Relaxed crystal structures

K2Cd2(SO4)3 (P213), relaxed in HSE06:
{"group": "P2_13", "cell": {"a": 10.398}, "sites": [["K", "4a", 0.0542, 0.0542, 0.0542], ["K", "4a", 0.812, 0.812, 0.812], ["Cd", "4a", 0.3273, 0.3273, 0.3273], ["Cd", "4a", 0.5844, 0.5844, 0.5844], ["S", "12b", 0.0107, 0.229, 0.3751], ["O", "12b", 0.0124, 0.0987, 0.3178], ["O", "12b", 0.0182, 0.0815, 0.7336], ["O", "12b", 0.0314, 0.8226, 0.2217], ["O", "12b", 0.077, 0.8599, 0.7627]]}

K2Mg2(SO4)3 (P213), relaxed in HSE06:
{"group": "P2_13", "cell": {"a": 9.985}, "sites": [["K", "4a", 0.0496, 0.0496, 0.0496], ["K", "4a", 0.8175, 0.8175, 0.8175], ["Mg", "4a", 0.3355, 0.3355, 0.3355], ["Mg", "4a", 0.5996, 0.5996, 0.5996], ["S", "12b", 0.0191, 0.2156, 0.3761], ["O", "12b", 0.0112, 0.0757, 0.3298], ["O", "12b", -0.0009, 0.0571, 0.7335], ["O", "12b", 0.0423, 0.8029, 0.2253], ["O", "12b", 0.0989, 0.8416, 0.7537]]}

Tl2Mg2(SO4)3 (P213), relaxed in HSE06:
{"group": "P2_13", "cell": {"a": 10.087}, "sites": [["Tl", "4a", 0.0478, 0.0478, 0.0478], ["Tl", "4a", 0.8209, 0.8209, 0.8209], ["Mg", "4a", 0.3364, 0.3364, 0.3364], ["Mg", "4a", 0.6021, 0.6021, 0.6021], ["S", "12b", 0.0204, 0.2126, 0.3749], ["O", "12b", 0.0155, 0.0731, 0.3316], ["O", "12b", 0.0009, 0.0546, 0.7294], ["O", "12b", 0.0425, 0.7956, 0.2271], ["O", "12b", 0.1029, 0.8422, 0.7543]]}

Cs2Mg2(SO4)3 (P213), relaxed in HSE06:
{"group": "P2_13", "cell": {"a": 10.209}, "sites": [["Cs", "4a", 0.0434, 0.0434, 0.0434], ["Cs", "4a", 0.819, 0.819, 0.819], ["Mg", "4a", 0.3366, 0.3366, 0.3366], ["Mg", "4a", 0.6024, 0.6024, 0.6024], ["S", "12b", 0.0216, 0.2106, 0.3742], ["O", "12b", 0.0184, 0.0717, 0.3365], ["O", "12b", 0.0034, 0.0534, 0.7296], ["O", "12b", 0.0413, 0.7885, 0.2297], ["O", "12b", 0.1059, 0.8433, 0.7555]]}

Cs2Zn2(SO4)3 (P213), relaxed in HSE06:
{"group": "P2_13", "cell": {"a": 10.229}, "sites": [["Cs", "4a", 0.0444, 0.0444, 0.0444], ["Cs", "4a", 0.8162, 0.8162, 0.8162], ["Zn", "4a", 0.3361, 0.3361, 0.3361], ["Zn", "4a", 0.5954, 0.5954, 0.5954], ["S", "12b", 0.0228, 0.2124, 0.3753], ["O", "12b", 0.014, 0.0738, 0.3356], ["O", "12b", 0.0022, 0.0514, 0.7327], ["O", "12b", 0.0368, 0.7927, 0.2279], ["O", "12b", 0.1027, 0.8406, 0.7505]]}

Li2Ba2(SO4)3 (P213), relaxed in HSE06:
{"group": "P2_13", "cell": {"a": 9.994}, "sites": [["Ba", "4a", 0.0662, 0.0662, 0.0662], ["Ba", "4a", 0.8187, 0.8187, 0.8187], ["Li", "4a", 0.3239, 0.3239, 0.3239], ["Li", "4a", 0.5779, 0.5779, 0.5779], ["S", "12b", 0.0182, 0.2337, 0.3802], ["O", "12b", -0.0216, 0.0978, 0.3361], ["O", "12b", -0.0089, 0.0469, 0.7683], ["O", "12b", 0.0328, 0.8297, 0.2204], ["O", "12b", 0.1019, 0.8376, 0.7405]]}

Li2Ra2(SO4)3 (P213), relaxed in HSE06:
{"group": "P2_13", "cell": {"a": 10.124}, "sites": [["Ra", "4a", 0.0671, 0.0671, 0.0671], ["Ra", "4a", 0.816, 0.816, 0.816], ["Li", "4a", 0.3218, 0.3218, 0.3218], ["Li", "4a", 0.572, 0.572, 0.572], ["S", "12b", 0.0201, 0.2303, 0.3809], ["O", "12b", -0.0148, 0.0936, 0.3412], ["O", "12b", -0.0059, 0.0472, 0.7661], ["O", "12b", 0.0309, 0.8199, 0.2227], ["O", "12b", 0.1004, 0.8377, 0.742]]}

Na2Sr2(SO4)3 (I213), relaxed in HSE06:
{"group": "I2_13", "cell": {"a": 10.321}, "sites": [["Sr", "8a", 0.0595, 0.0595, 0.0595], ["Na", "8a", 0.3328, 0.3328, 0.3328], ["S", "12b", 0.3693, 0, 0.25], ["O", "24c", 0.0432, 0.1398, 0.2876], ["O", "24c", 0.3913, 0.2954, 0.5515]]}

Fr2Mg2(SO4)3 (P213), relaxed in HSE06:
{"group": "P2_13", "cell": {"a": 10.286}, "sites": [["Fr", "4a", 0.043, 0.043, 0.043], ["Fr", "4a", 0.8192, 0.8192, 0.8192], ["Mg", "4a", 0.3367, 0.3367, 0.3367], ["Mg", "4a", 0.6026, 0.6026, 0.6026], ["S", "12b", 0.0228, 0.2096, 0.3737], ["O", "12b", 0.0212, 0.0712, 0.338], ["O", "12b", 0.0047, 0.0518, 0.7282], ["O", "12b", 0.0403, 0.7853, 0.2304], ["O", "12b", 0.1075, 0.8435, 0.756]]}
